Relaxed crystal structures

NaLuSe2 (R-3m), relaxed in r2SCAN:
{"group": "R-3m", "cell": {"a": 4.052, "c": 20.721}, "sites": [["Na", "3a", 0, 0, 0], ["Lu", "3b", 0, 0, 0.5], ["Se", "6c", 0, 0, 0.2426]]}

LiLuSe2 (R-3m), relaxed in r2SCAN:
{"group": "R-3m", "cell": {"a": 3.986, "c": 19.42}, "sites": [["Li", "3a", 0, 0, 0], ["Lu", "3b", 0, 0, 0.5], ["Se", "6c", 0, 0, 0.2493]]}
